Relaxed structures: Pm-3m MgAg(111) on R-3m KSmS2(0001)

3 cells of MgAg(111) on 4 of KSmS2(0001), with [11-2] along [2-1-10]; the film is strained by +2.2% and +2.2% in the plane and −0.7% along its normal. The learned potential PET-MAD placed the film on the substrate, for up to three pairs of terminations. DFT then relaxed up to 6 Å on each side of the interface, with the rest of the substrate held and the rest of the film rigid, and the same atoms of each slab alone.

The interface (21 Ag, 12 K, 21 Mg, 24 S and 12 Sm atoms), relaxed in r2SCAN+rVV10:
90
Lattice="4.1143 7.1262 0 -8.2287 0 0 0 0 50.4" pbc="T T F"
K -2.057 3.595 7.499
K 2.057 3.595 7.499
S -4.115 2.396 9.308
S -0.001 2.396 9.308
S -2.058 5.921 9.355
S 2.056 5.921 9.355
Sm -6.173 1.159 10.747
Sm -2.058 1.159 10.747
Sm -4.118 4.771 10.812
Sm -0.004 4.771 10.812
S -4.115 0.022 12.232
S -0.001 0.022 12.232
S -6.173 3.542 12.233
S -2.058 3.542 12.233
K -4.114 2.375 14.351
K 0 2.375 14.351
K -2.057 5.938 14.351
K 2.057 5.938 14.351
S -6.171 1.188 16.476
S -2.057 1.188 16.476
S -4.114 4.751 16.476
S 0 4.751 16.476
Sm -4.114 0 17.994
Sm 0 0 17.994
Sm -2.057 3.563 17.994
Sm 2.057 3.563 17.994
S -4.114 2.375 19.512
S 0 2.375 19.512
S -2.057 5.938 19.512
S 2.057 5.938 19.512
K -6.171 1.188 21.637
K -2.057 1.188 21.637
K -4.114 4.751 21.637
K 0 4.751 21.637
S -6.169 3.566 23.736
S -4.11 7.105 23.744
S -0.002 7.107 23.745
S -2.058 3.585 23.751
Sm -4.112 2.351 25.243
Sm 0.002 2.351 25.239
Sm 2.059 5.945 25.271
Sm -2.056 5.974 25.311
S -2.055 1.157 26.728
S -6.17 1.23 26.772
S -4.095 4.741 26.787
S -0.012 4.74 26.769
K -2.045 3.411 28.579
K 2.052 3.682 28.599
Ag 0.347 7.038 31.03
Ag 0.383 2.283 31.17
Ag -3.74 4.679 31.16
Mg 3.086 7.064 31.622
Mg -5.098 2.284 31.814
Mg -0.986 4.712 31.816
Ag -2.353 2.311 32.402
Ag 1.76 4.699 32.405
Ag -2.416 7.063 32.47
Mg -3.733 4.674 33.747
Mg 0.382 7.062 33.676
Mg 0.382 2.326 33.752
Ag -5.098 2.291 34.639
Ag -0.982 4.689 34.64
Ag 3.127 7.054 34.559
Mg -2.349 2.284 35.456
Mg 1.767 4.678 35.456
Mg -2.356 7.043 35.467
Ag 0.392 2.292 36.483
Ag -3.723 4.668 36.483
Ag 0.392 7.043 36.483
Mg -5.094 2.292 37.425
Mg -0.98 4.668 37.425
Mg 3.135 7.043 37.425
Ag -2.353 2.292 38.367
Ag 1.762 4.667 38.367
Ag -2.353 7.043 38.367
Mg 0.391 2.292 39.266
Mg -3.724 4.668 39.266
Mg 0.391 7.043 39.266
Ag -5.095 2.293 40.205
Ag -0.98 4.668 40.205
Ag 3.134 7.044 40.205
Mg -2.349 2.294 41.219
Mg 1.765 4.67 41.219
Mg -2.349 7.045 41.219
Ag 0.396 2.295 42.023
Ag -3.718 4.67 42.023
Ag 0.396 7.046 42.023
Mg -5.093 2.297 42.95
Mg -0.979 4.672 42.95
Mg 3.136 7.047 42.95

The strained slab of Pm-3m MgAg(111) alone (21 Ag and 21 Mg atoms), relaxed in r2SCAN+rVV10:
42
Lattice="4.1143 7.1262 0 -8.2287 0 0 0 0 25.6" pbc="T T F"
Ag 0.4 2.275 6.889
Ag -3.713 4.65 6.889
Ag 0.401 7.027 6.889
Mg -5.095 2.295 7.487
Mg -0.981 4.67 7.487
Mg 3.134 7.044 7.487
Ag -2.353 2.296 8.202
Ag 1.76 4.672 8.204
Ag -2.353 7.048 8.203
Mg 0.39 2.303 9.48
Mg -3.725 4.678 9.48
Mg 0.39 7.054 9.48
Ag -5.092 2.298 10.355
Ag -0.977 4.673 10.355
Ag 3.137 7.05 10.355
Mg -2.344 2.287 11.215
Mg 1.771 4.662 11.215
Mg -2.343 7.037 11.215
Ag 0.398 2.288 12.228
Ag -3.717 4.664 12.228
Ag 0.398 7.039 12.228
Mg -5.088 2.288 13.169
Mg -0.974 4.664 13.169
Mg 3.141 7.039 13.169
Ag -2.346 2.288 14.112
Ag 1.768 4.663 14.112
Ag -2.347 7.039 14.112
Mg 0.397 2.288 15.011
Mg -3.718 4.664 15.011
Mg 0.397 7.039 15.011
Ag -5.089 2.289 15.949
Ag -0.974 4.664 15.949
Ag 3.14 7.04 15.949
Mg -2.343 2.29 16.964
Mg 1.771 4.666 16.964
Mg -2.343 7.041 16.964
Ag 0.402 2.291 17.767
Ag -3.712 4.667 17.767
Ag 0.402 7.042 17.767
Mg -5.087 2.293 18.695
Mg -0.973 4.668 18.695
Mg 3.142 7.044 18.695

The interface (21 Ag, 12 K, 21 Mg, 24 S and 12 Sm atoms), relaxed in r2SCAN+rVV10:
90
Lattice="4.1143 7.1262 0 -8.2287 0 0 0 0 50.4" pbc="T T F"
K -2.057 3.595 7.574
K 2.057 3.595 7.574
S -4.115 2.396 9.384
S -0.001 2.396 9.384
S -2.058 5.921 9.43
S 2.056 5.921 9.43
Sm -6.173 1.159 10.822
Sm -2.058 1.159 10.822
Sm -4.118 4.771 10.888
Sm -0.004 4.771 10.888
S -4.115 0.022 12.308
S -0.001 0.022 12.308
S -6.173 3.542 12.308
S -2.058 3.542 12.308
K -4.114 2.375 14.426
K 0 2.375 14.426
K -2.057 5.938 14.426
K 2.057 5.938 14.426
S -6.171 1.188 16.551
S -2.057 1.188 16.551
S -4.114 4.751 16.551
S 0 4.751 16.551
Sm -4.114 0 18.069
Sm 0 0 18.069
Sm -2.057 3.563 18.069
Sm 2.057 3.563 18.069
S -4.114 2.375 19.588
S 0 2.375 19.588
S -2.057 5.938 19.588
S 2.057 5.938 19.588
K -6.171 1.188 21.713
K -2.057 1.188 21.713
K -4.114 4.751 21.713
K 0 4.751 21.713
S -2.056 3.575 23.827
S 2.054 3.582 23.831
S -4.115 7.118 23.824
S -0.002 7.11 23.824
Sm -4.116 2.352 25.32
Sm 0.001 2.355 25.319
Sm -2.061 5.962 25.355
Sm 2.059 5.972 25.368
S -6.178 1.176 26.829
S -2.049 1.201 26.845
S -4.123 4.75 26.842
S 0.012 4.768 26.888
K -6.171 3.492 28.627
K -2.057 3.591 28.605
Mg 0.01 0.234 30.884
Mg 0.11 5.229 31.073
Mg -3.998 2.473 31.232
Ag -1.23 2.658 31.889
Ag 2.851 4.993 31.888
Ag -5.502 0.264 31.968
Mg 1.441 2.677 32.664
Mg -2.668 4.989 32.662
Mg -2.622 0.264 32.77
Ag 0.135 0.273 33.75
Ag 0.065 4.992 33.839
Ag -4.061 2.679 33.91
Mg -5.388 0.257 34.738
Mg -1.287 2.615 34.713
Mg 2.825 5.049 34.714
Ag -2.662 0.274 35.636
Ag 1.452 2.658 35.58
Ag -2.661 5.019 35.582
Mg 0.086 0.267 36.608
Mg -4.028 2.643 36.608
Mg 0.086 5.018 36.608
Ag -5.4 0.267 37.549
Ag -1.285 2.643 37.549
Ag 2.829 5.018 37.549
Mg -2.658 0.266 38.54
Mg 1.456 2.642 38.54
Mg -2.658 5.017 38.54
Ag 0.084 0.267 39.386
Ag -4.03 2.642 39.386
Ag 0.084 5.017 39.386
Mg -5.4 0.268 40.271
Mg -1.286 2.644 40.271
Mg 2.828 5.019 40.271
Ag -2.653 0.274 41.501
Ag 1.461 2.649 41.501
Ag -2.653 5.025 41.501
Mg 0.091 0.274 42.205
Mg -4.024 2.649 42.205
Mg 0.091 5.024 42.205
Ag -5.393 0.274 42.873
Ag -1.279 2.649 42.873
Ag 2.836 5.025 42.873

The strained slab of Pm-3m MgAg(111) alone (21 Ag and 21 Mg atoms), relaxed in r2SCAN+rVV10:
42
Lattice="4.1143 7.1262 0 -8.2287 0 0 0 0 25.6" pbc="T T F"
Mg 0.084 0.266 6.909
Mg -4.03 2.641 6.909
Mg 0.084 5.016 6.909
Ag -5.401 0.264 7.747
Ag -1.286 2.64 7.747
Ag 2.828 5.015 7.747
Mg -2.661 0.27 8.525
Mg 1.453 2.645 8.525
Mg -2.661 5.02 8.525
Ag 0.082 0.27 9.663
Ag -4.032 2.645 9.663
Ag 0.082 5.02 9.663
Mg -5.401 0.265 10.545
Mg -1.287 2.64 10.545
Mg 2.827 5.015 10.545
Ag -2.666 0.277 11.429
Ag 1.448 2.653 11.429
Ag -2.666 5.028 11.429
Mg 0.081 0.268 12.428
Mg -4.033 2.644 12.428
Mg 0.081 5.019 12.428
Ag -5.404 0.268 13.369
Ag -1.29 2.644 13.369
Ag 2.824 5.019 13.369
Mg -2.663 0.268 14.361
Mg 1.452 2.643 14.361
Mg -2.663 5.018 14.361
Ag 0.08 0.268 15.207
Ag -4.035 2.643 15.207
Ag 0.08 5.019 15.207
Mg -5.405 0.27 16.091
Mg -1.291 2.645 16.091
Mg 2.824 5.02 16.091
Ag -2.658 0.275 17.322
Ag 1.456 2.651 17.322
Ag -2.658 5.026 17.322
Mg 0.086 0.275 18.026
Mg -4.028 2.65 18.026
Mg 0.086 5.026 18.026
Ag -5.398 0.275 18.693
Ag -1.283 2.651 18.693
Ag 2.831 5.026 18.693
